Relaxed structures: Fm-3m NaF(100) on Fm-3m CaF2(110)

6 cells of NaF(100) on 3 of CaF2(110), with [011] along [1-1-2]; the film is strained by +3.4% and −2.5% in the plane and +0.1% along its normal. The learned potential PET-MAD placed the film on the substrate, for up to three pairs of terminations. DFT then relaxed up to 6 Å on each side of the interface, with the rest of the substrate held and the rest of the film rigid, and the same atoms of each slab alone.

The interface (30 Ca, 108 F and 48 Na atoms), relaxed in r2SCAN+rVV10:
186
Lattice="3.8374 5.4269 0 -7.6747 5.4269 0 0 0 50.4" pbc="T T F"
F 0.003 1.426 7.355
F -3.834 4 7.363
F 0.003 4 7.363
F -3.835 6.853 7.355
F 0.003 6.853 7.355
F -3.834 9.427 7.363
Ca -1.916 2.713 7.542
Ca -5.753 8.14 7.542
Ca -1.916 8.14 7.542
Ca -7.673 5.427 9.214
Ca -3.836 5.427 9.214
Ca 0.001 5.427 9.214
F -5.754 4.078 9.319
F -1.916 4.078 9.319
F 1.921 4.078 9.319
F -5.754 6.775 9.317
F -1.917 6.775 9.317
F 1.921 6.775 9.317
F 0.001 1.355 11.2
Ca -1.918 2.713 11.236
Ca 1.919 2.713 11.236
F -3.836 4.071 11.201
F 0.001 4.071 11.201
F -3.836 6.782 11.2
F 0.001 6.782 11.2
Ca -1.918 8.14 11.236
F -3.836 9.498 11.201
Ca 0 0 13.13
F -1.919 1.357 13.13
F -5.756 4.07 13.13
F -1.919 4.07 13.13
F 1.919 4.07 13.13
Ca -3.837 5.427 13.13
Ca 0 5.427 13.13
F -5.756 6.784 13.13
F -1.919 6.784 13.13
F 0 1.357 15.049
Ca -1.919 2.713 15.049
Ca 1.919 2.713 15.049
F -3.837 4.07 15.049
F 0 4.07 15.049
F -3.837 6.784 15.049
F 0 6.784 15.049
Ca -1.919 8.14 15.049
F -3.837 9.497 15.049
Ca 0 0 16.968
F -1.919 1.357 16.968
F -5.756 4.07 16.968
F -1.919 4.07 16.968
F 1.919 4.07 16.968
Ca -3.837 5.427 16.968
Ca 0 5.427 16.968
F -5.756 6.784 16.968
F -1.919 6.784 16.968
F 0 1.357 18.886
Ca -1.919 2.713 18.886
Ca 1.919 2.713 18.886
F -3.837 4.07 18.886
F 0 4.07 18.886
F -3.837 6.784 18.886
F 0 6.784 18.886
Ca -1.919 8.14 18.886
F -3.837 9.497 18.886
F -1.924 1.365 20.814
F -1.912 4.077 20.813
F 1.918 4.065 20.815
Ca -3.838 5.428 20.778
Ca 0.006 5.434 20.789
Ca 3.83 5.419 20.786
F -5.761 6.782 20.812
F -1.898 6.792 20.826
F -1.935 9.497 20.821
F -0.014 1.333 22.698
F -3.863 4.051 22.674
F 0.008 4.095 22.709
F -3.811 6.804 22.681
F -3.866 9.457 22.733
Ca -1.889 2.735 22.784
Ca 1.882 2.69 22.781
F 0.025 6.814 22.75
Ca -1.915 8.14 22.807
Ca -3.84 5.433 24.471
Ca 0.025 5.495 24.55
Ca -3.865 10.774 24.531
F -1.955 4.155 24.581
F -5.741 6.694 24.578
F -1.788 1.347 24.694
F -5.749 4.116 24.708
F 1.8 4.077 24.706
F -1.918 6.736 24.723
F -3.817 5.463 26.809
F 0.518 6.211 26.841
F -4.311 10.148 26.832
Na -3.477 3.134 26.925
Na -4.133 7.795 26.94
Na -0.992 1.542 26.99
Na 1.075 3.987 27.029
Na -5.961 4.982 27.086
Na -1.674 5.972 27.092
F -1.215 3.729 27.175
F -6.379 7.227 27.191
F -1.891 8.189 27.253
F -0.976 1.388 29.307
F -3.474 3.205 29.287
F 1.039 4.133 29.321
Na -3.813 5.469 29.306
Na 0.635 6.361 29.287
F -4.138 7.739 29.291
Na -4.409 10.014 29.291
Na 1.291 1.848 29.37
Na -1.231 3.67 29.365
F -6.023 5.026 29.372
F -1.595 5.922 29.371
Na -1.891 8.185 29.405
Na -0.936 1.392 31.604
F 1.304 1.858 31.63
Na -3.479 3.21 31.599
F -1.237 3.658 31.628
Na 1.004 4.124 31.606
Na -6.04 5.021 31.631
F -3.805 5.47 31.616
Na -1.57 5.921 31.63
F 0.665 6.379 31.612
Na -4.128 7.729 31.6
F -1.886 8.186 31.645
F -4.435 9.992 31.611
F -0.926 1.403 33.902
Na 1.312 1.855 33.902
F -3.484 3.212 33.902
Na -1.246 3.664 33.902
F 0.993 4.116 33.902
Na 3.231 4.568 33.902
F -6.043 5.021 33.902
Na -3.804 5.473 33.902
F -1.566 5.925 33.902
Na 0.673 6.377 33.902
F -4.124 7.734 33.902
Na -1.885 8.186 33.902
Na -0.926 1.403 36.176
F 1.312 1.855 36.176
Na -3.484 3.212 36.176
F -1.246 3.664 36.176
Na 0.993 4.116 36.176
F 3.231 4.568 36.176
Na -6.043 5.021 36.176
F -3.804 5.473 36.176
Na -1.566 5.925 36.176
F 0.673 6.377 36.176
Na -4.124 7.734 36.176
F -1.885 8.186 36.176
F -0.926 1.403 38.451
Na 1.312 1.855 38.451
F -3.484 3.212 38.451
Na -1.246 3.664 38.451
F 0.993 4.116 38.451
Na 3.231 4.568 38.451
F -6.043 5.021 38.451
Na -3.804 5.473 38.451
F -1.566 5.925 38.451
Na 0.673 6.377 38.451
F -4.124 7.734 38.451
Na -1.885 8.186 38.451
Na -0.921 1.406 40.741
Na -3.479 3.215 40.741
F -1.24 3.667 40.735
Na 0.998 4.12 40.741
Na -6.037 5.024 40.741
F -3.798 5.476 40.735
Na -1.56 5.928 40.741
F 0.679 6.381 40.735
F -6.356 7.285 40.735
Na -4.119 7.737 40.741
F -1.88 8.19 40.735
F -4.438 9.999 40.735
F -0.926 1.403 43.045
Na 1.311 1.854 43.012
F -3.484 3.212 43.045
Na -1.247 3.663 43.012
F 0.992 4.117 43.045
Na 3.23 4.568 43.012
F -6.043 5.021 43.045
Na -3.805 5.472 43.012
F -1.566 5.926 43.045
Na 0.672 6.377 43.012
F -4.124 7.734 43.045
Na -1.886 8.186 43.012

The strained slab of Fm-3m NaF(100) alone (48 F and 48 Na atoms), relaxed in r2SCAN+rVV10:
96
Lattice="3.8374 5.4269 0 -7.6747 5.4269 0 0 0 30.24" pbc="T T F"
Na -0.932 1.402 7.142
F 1.307 1.857 7.109
Na -3.488 3.213 7.145
F -1.251 3.665 7.108
Na 0.987 4.117 7.141
F 3.228 4.569 7.109
Na -6.046 5.02 7.143
F -3.808 5.473 7.109
Na -1.57 5.924 7.14
F 0.668 6.378 7.109
Na -4.129 7.733 7.143
F -1.889 8.185 7.11
F -0.931 1.405 9.421
Na 1.309 1.855 9.414
F -3.487 3.213 9.422
Na -1.25 3.665 9.413
F 0.99 4.117 9.421
Na 3.226 4.571 9.418
F -6.045 5.021 9.421
Na -3.804 5.473 9.417
F -1.568 5.927 9.42
Na 0.668 6.379 9.415
F -4.126 7.734 9.42
Na -1.886 8.188 9.41
Na -0.927 1.403 11.704
F 1.311 1.855 11.705
Na -3.487 3.211 11.705
F -1.247 3.665 11.704
Na 0.99 4.116 11.704
F 3.23 4.569 11.704
Na -6.043 5.02 11.707
F -3.805 5.473 11.705
Na -1.567 5.925 11.706
F 0.671 6.377 11.706
Na -4.125 7.734 11.705
F -1.886 8.187 11.704
F -0.926 1.403 13.989
Na 1.312 1.855 13.989
F -3.484 3.212 13.989
Na -1.246 3.664 13.989
F 0.993 4.116 13.989
Na 3.231 4.568 13.989
F -6.043 5.021 13.989
Na -3.804 5.473 13.989
F -1.566 5.925 13.989
Na 0.673 6.377 13.989
F -4.124 7.734 13.989
Na -1.885 8.186 13.989
Na -0.926 1.403 16.263
F 1.312 1.855 16.263
Na -3.484 3.212 16.263
F -1.246 3.664 16.263
Na 0.993 4.116 16.263
F 3.231 4.568 16.263
Na -6.043 5.021 16.263
F -3.804 5.473 16.263
Na -1.566 5.925 16.263
F 0.673 6.377 16.263
Na -4.124 7.734 16.263
F -1.885 8.186 16.263
F -0.926 1.403 18.538
Na 1.312 1.855 18.538
F -3.484 3.212 18.538
Na -1.246 3.664 18.538
F 0.993 4.116 18.538
Na 3.231 4.568 18.538
F -6.043 5.021 18.538
Na -3.804 5.473 18.538
F -1.566 5.925 18.538
Na 0.673 6.377 18.538
F -4.124 7.734 18.538
Na -1.885 8.186 18.538
Na -0.921 1.406 20.828
Na -3.479 3.215 20.828
F -1.24 3.667 20.822
Na 0.998 4.12 20.828
Na -6.037 5.024 20.828
F -3.798 5.476 20.822
Na -1.56 5.928 20.828
F 0.679 6.381 20.822
F -6.356 7.285 20.822
Na -4.119 7.737 20.828
F -1.88 8.19 20.822
F -4.438 9.999 20.822
F -0.926 1.403 23.132
Na 1.311 1.854 23.099
F -3.484 3.212 23.132
Na -1.247 3.663 23.099
F 0.992 4.117 23.132
Na 3.23 4.568 23.099
F -6.043 5.021 23.132
Na -3.805 5.472 23.099
F -1.566 5.926 23.132
Na 0.672 6.377 23.099
F -4.124 7.734 23.132
Na -1.886 8.186 23.099
